Relaxed surfaces of GaAlCu6 (Fm-3m)

Miller indices refer to the conventional cell with roughly a = 7.3 Å. A slab's termination, or an adsorbate's site, needn't be the most stable one. Unless it was free, the lattice is the bulk crystal's, which may come from another functional.

A (111) slab (2 Al, 12 Cu and 2 Ga atoms), relaxed in RPBE with the first 8 atoms held:
16
Lattice="5.2816 0 0 -2.6408 4.574 0 0 0 20.6086" pbc="T T F"
Al 0 3.049 5.73
Cu 1.326 0.766 5.827
Cu 3.956 0.766 5.827
Cu 2.641 3.043 5.827
Ga 0 0 7.976
Cu 2.641 0 7.976
Cu -1.32 2.287 7.976
Cu 1.32 2.287 7.976
Cu 0 1.537 10.115
Al 2.641 1.525 10.143
Cu -1.31 3.806 10.115
Cu 1.31 3.806 10.115
Cu 1.317 0.76 12.246
Cu 3.964 0.76 12.246
Cu 2.641 3.053 12.246
Ga 0 3.049 12.507

A (111) slab with H added as an adsorbate (2 Al, 12 Cu, 2 Ga and 1 H atoms), relaxed in RPBE with the first 8 atoms held:
17
Lattice="5.2816 0 0 -2.6408 4.574 0 0 0 20.6086" pbc="T T F"
Al 0 3.049 5.73
Cu 1.326 0.766 5.827
Cu 3.956 0.766 5.827
Cu 2.641 3.043 5.827
Ga 0 0 7.976
Cu 2.641 0 7.976
Cu -1.32 2.287 7.976
Cu 1.32 2.287 7.976
Cu 0 1.525 10.103
Cu -1.32 3.811 10.103
Cu 1.32 3.811 10.103
Al 2.641 1.525 10.267
Cu 1.316 0.76 12.364
Cu 3.965 0.76 12.364
Ga 0 3.049 12.374
Cu 2.641 3.054 12.364
H 0 0 13.236

A (111) slab with H added as an adsorbate (2 Al, 12 Cu, 2 Ga and 1 H atoms), relaxed in RPBE with the first 8 atoms held:
17
Lattice="5.2816 0 0 -2.6408 4.574 0 0 0 20.6086" pbc="T T F"
Ga 0 3.049 5.594
Cu 1.32 0.762 5.853
Cu 3.962 0.762 5.853
Cu 2.641 3.05 5.853
Cu 0 1.525 7.976
Al 2.641 1.525 7.976
Cu -1.32 3.812 7.976
Cu 1.32 3.812 7.976
Cu 2.641 0.005 10.094
Cu 1.325 2.284 10.094
Cu 3.957 2.284 10.094
Ga 0 0 10.271
Al 0 3.049 12.281
Cu 1.329 0.767 12.377
Cu 3.953 0.767 12.377
Cu 2.641 3.039 12.377
H 2.641 1.525 13.247

A (111) slab with H added as an adsorbate (2 Al, 12 Cu, 2 Ga and 1 H atoms), relaxed in RPBE with the first 8 atoms held:
17
Lattice="5.2816 0 0 -2.6408 4.574 0 0 0 20.6086" pbc="T T F"
Ga 0 3.049 5.594
Cu 1.32 0.762 5.853
Cu 3.962 0.762 5.853
Cu 2.641 3.05 5.853
Cu 0 1.525 7.976
Al 2.641 1.525 7.976
Cu -1.32 3.812 7.976
Cu 1.32 3.812 7.976
Ga 0 0 10.104
Cu 2.641 0.003 10.143
Cu 1.323 2.286 10.143
Cu 3.959 2.286 10.143
Cu 1.332 0.769 12.332
Cu 3.95 0.769 12.332
Al 0 3.049 12.297
Cu 2.641 3.036 12.332
H 0 0 13.178

A (111) slab with CH3 added as an adsorbate (2 Al, 1 C, 12 Cu, 2 Ga and 3 H atoms), relaxed in RPBE with the first 8 atoms held:
20
Lattice="5.2816 0 0 -2.6408 4.574 0 0 0 20.6086" pbc="T T F"
Ga 0 3.049 5.594
Cu 1.32 0.762 5.853
Cu 3.962 0.762 5.853
Cu 2.641 3.05 5.853
Cu 0 1.525 7.976
Al 2.641 1.525 7.976
Cu -1.32 3.812 7.976
Cu 1.32 3.812 7.976
Ga 0 0.001 10.148
Cu -1.31 2.294 10.151
Cu 1.309 2.295 10.151
Cu 0 4.562 10.151
Cu 1.329 0.767 12.251
Cu 3.953 0.77 12.252
Cu 2.643 3.043 12.25
Al 0.004 3.053 13.071
C 0.007 3.048 15.081
H 0.572 2.184 15.464
H -1.022 2.99 15.467
H 0.472 3.968 15.468

A (111) slab (2 Al, 12 Cu and 2 Ga atoms), relaxed in RPBE with the first 8 atoms held:
16
Lattice="5.2816 0 0 -2.6408 4.574 0 0 0 20.6086" pbc="T T F"
Ga 0 3.049 5.594
Cu 1.32 0.762 5.853
Cu 3.962 0.762 5.853
Cu 2.641 3.05 5.853
Cu 0 1.525 7.976
Al 2.641 1.525 7.976
Cu -1.32 3.812 7.976
Cu 1.32 3.812 7.976
Cu -1.319 2.288 10.129
Cu 1.32 2.288 10.129
Cu 0 4.573 10.129
Ga 0 0 10.175
Cu 1.332 0.769 12.306
Cu 3.951 0.769 12.306
Cu 2.641 3.037 12.306
Al 0 3.05 12.371
